Relaxed crystal structures

LiTa2B6 (P6/mmm), relaxed in r2SCAN:
{"group": "P6/mmm", "cell": {"a": 5.273, "c": 3.3}, "sites": [["Li", "1a", 0, 0, 0], ["Ta", "2c", "1/3", "2/3", 0], ["B", "6k", 0.33, 0, 0.5]]}

Ta3Re3O (Fd-3m), relaxed in r2SCAN:
{"group": "Fd-3m", "origin": 2, "cell": {"a": 11.861}, "sites": [["Ta", "48f", 0.3215, 0.125, 0.125], ["Re", "32e", 0.2908, 0.2908, 0.2908], ["Re", "16d", 0.5, 0.5, 0.5], ["O", "16c", 0, 0, 0]]}

LiTa3Os4 (Im-3m), relaxed in r2SCAN:
{"group": "Im-3m", "cell": {"a": 6.241}, "sites": [["Li", "2a", 0, 0, 0], ["Ta", "6b", 0, 0.5, 0.5], ["Os", "8c", 0.25, 0.25, 0.25]]}

LiTa4Os5 (C2/m), relaxed in r2SCAN:
{"group": "C2/m", "cell": {"a": 13.246, "b": 4.423, "c": 5.436, "beta": 105.78}, "sites": [["Li", "2a", 0, 0, 0], ["Ta", "4i", 0.1962, 0, 0.8044], ["Ta", "4i", 0.4028, 0, 0.6089], ["Os", "2c", 0, 0, 0.5], ["Os", "4i", 0.2006, 0, 0.303], ["Os", "4i", 0.3999, 0, 0.0958]]}

LiTa3Os4 (I4/mmm), relaxed in r2SCAN:
{"group": "I4/mmm", "cell": {"a": 4.429, "c": 12.397}, "sites": [["Li", "2a", 0, 0, 0], ["Ta", "2b", 0, 0, 0.5], ["Ta", "4e", 0, 0, 0.2439], ["Os", "8g", 0, 0.5, 0.1247]]}

LiTa4B5 (Cmcm), relaxed in r2SCAN:
{"group": "Cmcm", "cell": {"a": 16.409, "b": 8.645, "c": 3.125}, "sites": [["Li", "4c", 0, 0.1353, 0.25], ["Ta", "8g", 0.1992, 0.1469, 0.25], ["Ta", "8g", 0.3997, 0.1443, 0.25], ["B", "4c", 0, 0.4422, 0.25], ["B", "8g", 0.1995, 0.4409, 0.25], ["B", "8g", 0.3968, 0.4449, 0.25]]}

LiTa5Os4 (C2/m), relaxed in r2SCAN:
{"group": "C2/m", "cell": {"a": 13.421, "b": 4.465, "c": 5.487, "beta": 106.23}, "sites": [["Li", "2a", 0, 0, 0], ["Ta", "4i", 0.1977, 0, 0.8056], ["Ta", "4i", 0.4017, 0, 0.6195], ["Ta", "2c", 0, 0, 0.5], ["Os", "4i", 0.2017, 0, 0.307], ["Os", "4i", 0.3984, 0, 0.1065]]}

LiTa3Os4 (I41/amd), relaxed in r2SCAN:
{"group": "I4_1/amd", "origin": 1, "cell": {"a": 6.237, "c": 12.516}, "sites": [["Li", "4a", 0, 0, 0], ["Ta", "4b", 0, 0, 0.5], ["Ta", "8e", 0, 0, 0.2478], ["Os", "16f", 0.2517, 0.25, 0.125]]}

LiTa3Ru4 (I4/mmm), relaxed in r2SCAN:
{"group": "I4/mmm", "cell": {"a": 4.399, "c": 12.34}, "sites": [["Li", "2a", 0, 0, 0], ["Ta", "2b", 0, 0, 0.5], ["Ta", "4e", 0, 0, 0.2441], ["Ru", "8g", 0, 0.5, 0.125]]}

LiTa3Os4 (R-3m), relaxed in r2SCAN:
{"group": "R-3m", "cell": {"a": 4.418, "c": 21.663}, "sites": [["Li", "3a", 0, 0, 0], ["Ta", "3b", 0, 0, 0.5], ["Ta", "6c", 0, 0, 0.2554], ["Os", "6c", 0, 0, 0.1269], ["Os", "6c", 0, 0, 0.3769]]}

LiTa3Os4 (P4/mmm), relaxed in r2SCAN:
{"group": "P4/mmm", "cell": {"a": 4.421, "c": 6.217}, "sites": [["Li", "1a", 0, 0, 0], ["Ta", "1c", 0.5, 0.5, 0], ["Ta", "1b", 0, 0, 0.5], ["Ta", "1d", 0.5, 0.5, 0.5], ["Os", "4i", 0, 0.5, 0.2489]]}
